Relaxed surfaces of AgTa2Te4 (Pm)

Miller indices refer to the conventional cell with roughly a = 6.8 Å, b = 3.6 Å, c = 8.0 Å, beta = 106.8°. A slab's termination, or an adsorbate's site, needn't be the most stable one. Unless it was free, the lattice is the bulk crystal's, which may come from another functional.

A (001) slab (2 Ag, 4 Ta and 8 Te atoms), relaxed in r2SCAN+rVV10 with the first 7 atoms held:
14
Lattice="3.5853 0 0 0 6.666 0 0 0 27.9201" pbc="T T F"
Te 1.793 5.352 6.244
Te 0 1.941 6.825
Ta 0 6.005 8.26
Ta 1.793 3.562 8.358
Te 1.793 1.006 9.708
Te 0 4.174 10.383
Ag 0 0.051 11.704
Te 1.793 3.066 13.702
Te 0 6.359 14.375
Ta 0 3.713 15.731
Ta 1.793 1.374 15.876
Te 1.793 5.452 17.19
Te 0 1.916 17.939
Ag 0 4.45 19.046

A (001) slab with CO added as an adsorbate (4 Ag, 1 C, 1 O, 8 Ta and 16 Te atoms), relaxed in r2SCAN+rVV10 with the first 14 atoms held:
30
Lattice="-7.1706 0 0 -3.5853 -6.666 0 0 0 27.9201" pbc="T T F"
Te -5.378 -1.314 6.244
Te -1.793 -1.314 6.244
Te -7.171 -4.725 6.825
Te -3.585 -4.725 6.825
Ta -7.171 -0.661 8.26
Ta -3.585 -0.661 8.26
Ta -5.378 -3.104 8.358
Ta -1.793 -3.104 8.358
Te -8.963 -5.66 9.708
Te -5.378 -5.66 9.708
Te -7.171 -2.492 10.383
Te -3.585 -2.492 10.383
Ag -7.171 -6.615 11.704
Ag -3.585 -6.615 11.704
Te -8.968 -3.627 13.7
Te -5.383 -3.626 13.691
Te -7.171 -0.333 14.376
Te -3.596 -0.331 14.367
Ta -7.17 -2.984 15.722
Ta -3.599 -2.974 15.719
Ta -8.97 -5.323 15.874
Ta -5.38 -5.313 15.869
Te -5.372 -1.255 17.223
Te -1.809 -1.242 17.151
Te -7.174 -4.788 17.937
Te -3.587 -4.765 17.942
Ag -7.251 -2.258 19.02
Ag -3.469 -2.209 19.151
C -3.62 -1.75 21.149
O -3.682 -1.292 22.184

A (001) slab (4 Ag, 8 Ta and 16 Te atoms), relaxed in r2SCAN+rVV10 with the first 14 atoms held:
28
Lattice="-7.1706 0 0 -3.5853 -6.666 0 0 0 27.9201" pbc="T T F"
Te -5.378 -1.314 6.244
Te -1.793 -1.314 6.244
Te -7.171 -4.725 6.825
Te -3.585 -4.725 6.825
Ta -7.171 -0.661 8.26
Ta -3.585 -0.661 8.26
Ta -5.378 -3.104 8.358
Ta -1.793 -3.104 8.358
Te -8.963 -5.66 9.708
Te -5.378 -5.66 9.708
Te -7.171 -2.492 10.383
Te -3.585 -2.492 10.383
Ag -7.171 -6.615 11.704
Ag -3.585 -6.615 11.704
Te -8.963 -3.643 13.706
Te -5.378 -3.627 13.686
Te -7.156 -0.338 14.371
Te -3.599 -0.338 14.371
Ta -7.156 -2.987 15.723
Ta -3.599 -2.987 15.723
Ta -8.963 -5.338 15.884
Ta -5.377 -5.313 15.862
Te -1.792 -1.227 17.084
Te -5.378 -1.282 17.28
Te -7.167 -4.776 17.931
Te -3.588 -4.776 17.931
Ag -7.426 -2.253 19.068
Ag -3.329 -2.253 19.069
